Relaxed structures: KNaPdAs2

In KNaPdAs2, a fraction x of the Pd atoms was replaced by Pt. Every composition used one cell of 10 atoms with 2 of these sites, and the atoms and the lattice relaxed.

KNaPdAs2 (Cmcm), relaxed in HSE06 (VASP):
{"group": "Cmcm", "cell": {"a": 6.53, "b": 12.721, "c": 6.007}, "sites": [["As", "8g", 0.1837, 0.1251, 0.75], ["K", "4c", 0, 0.4, 0.75], ["Na", "4c", 0, 0.2025, 0.25], ["Pd", "4a", 0, 0, 0]]}

KNaPdAs2 (Cmcm), relaxed in PBEsol (Quantum ESPRESSO):
{"group": "Cmcm", "cell": {"a": 6.383, "b": 12.773, "c": 5.885}, "sites": [["As", "8g", 0.1909, 0.126, 0.75], ["K", "4c", 0, 0.4007, 0.75], ["Na", "4c", 0, 0.2002, 0.25], ["Pd", "4a", 0, 0, 0]]}

KNaPdAs2 (Cmcm), relaxed in r2SCAN (VASP):
{"group": "Cmcm", "cell": {"a": 6.482, "b": 12.77, "c": 5.93}, "sites": [["As", "8g", 0.1863, 0.1267, 0.75], ["K", "4c", 0, 0.4008, 0.75], ["Na", "4c", 0, 0.2012, 0.25], ["Pd", "4a", 0, 0, 0]]}

KNaPdAs2 (Cmcm), relaxed in vdW-DF2 (VASP):
{"group": "Cmcm", "cell": {"a": 6.616, "b": 12.923, "c": 6.252}, "sites": [["As", "8g", 0.19, 0.1287, 0.75], ["K", "4c", 0, 0.4013, 0.75], ["Na", "4c", 0, 0.1983, 0.25], ["Pd", "4a", 0, 0, 0]]}

K2Na2PdPtAs4 (C2/m), relaxed in PBEsol (Quantum ESPRESSO):
{"group": "C2/m", "cell": {"a": 12.755, "b": 6.341, "c": 5.924, "beta": 90.49}, "sites": [["As", "8j", 0.1256, 0.193, 0.2517], ["K", "4i", 0.0986, 0.5, 0.7527], ["Na", "4i", 0.1994, 0, 0.753], ["Pd", "2c", 0, 0, 0.5], ["Pt", "2a", 0, 0, 0]]}

K2Na2PdPtAs4 (C2/m), relaxed in r2SCAN (VASP):
{"group": "C2/m", "cell": {"a": 12.7, "b": 6.449, "c": 5.993, "beta": 90.46}, "sites": [["As", "8j", 0.1262, 0.1879, 0.2513], ["K", "4i", 0.0984, 0.5, 0.7528], ["Na", "4i", 0.2002, 0, 0.7543], ["Pd", "2c", 0, 0, 0.5], ["Pt", "2a", 0, 0, 0]]}

K2Na2PdPtAs4 (C2/m), relaxed in vdW-DF2 (VASP):
{"group": "C2/m", "cell": {"a": 12.768, "b": 6.594, "c": 6.383, "beta": 90.54}, "sites": [["As", "8j", 0.1276, 0.1913, 0.2516], ["K", "4i", 0.0984, 0.5, 0.7532], ["Na", "4i", 0.1974, 0, 0.7532], ["Pd", "2c", 0, 0, 0.5], ["Pt", "2a", 0, 0, 0]]}

KNaPtAs2 (Cmcm), relaxed in PBEsol (Quantum ESPRESSO) (doubtful: two programs disagree under PBEsol):
{"group": "Cmcm", "cell": {"a": 6.298, "b": 12.755, "c": 5.952}, "sites": [["As", "8g", 0.1952, 0.1252, 0.75], ["K", "4c", 0, 0.4021, 0.75], ["Na", "4c", 0, 0.1988, 0.25], ["Pt", "4a", 0, 0, 0]]}

KNaPtAs2 (Cmcm), relaxed in r2SCAN (VASP) (doubtful: two programs disagree under PBEsol):
{"group": "Cmcm", "cell": {"a": 6.413, "b": 12.611, "c": 6.08}, "sites": [["As", "8g", 0.1896, 0.1254, 0.75], ["K", "4c", 0, 0.402, 0.75], ["Na", "4c", 0, 0.1988, 0.25], ["Pt", "4a", 0, 0, 0]]}

KNaPtAs2 (Cmcm), relaxed in vdW-DF2 (VASP):
{"group": "Cmcm", "cell": {"a": 6.589, "b": 12.485, "c": 6.634}, "sites": [["As", "8g", 0.1921, 0.1247, 0.25], ["K", "4c", 0, 0.4007, 0.25], ["Na", "4c", 0, 0.197, 0.75], ["Pt", "4a", 0, 0, 0]]}
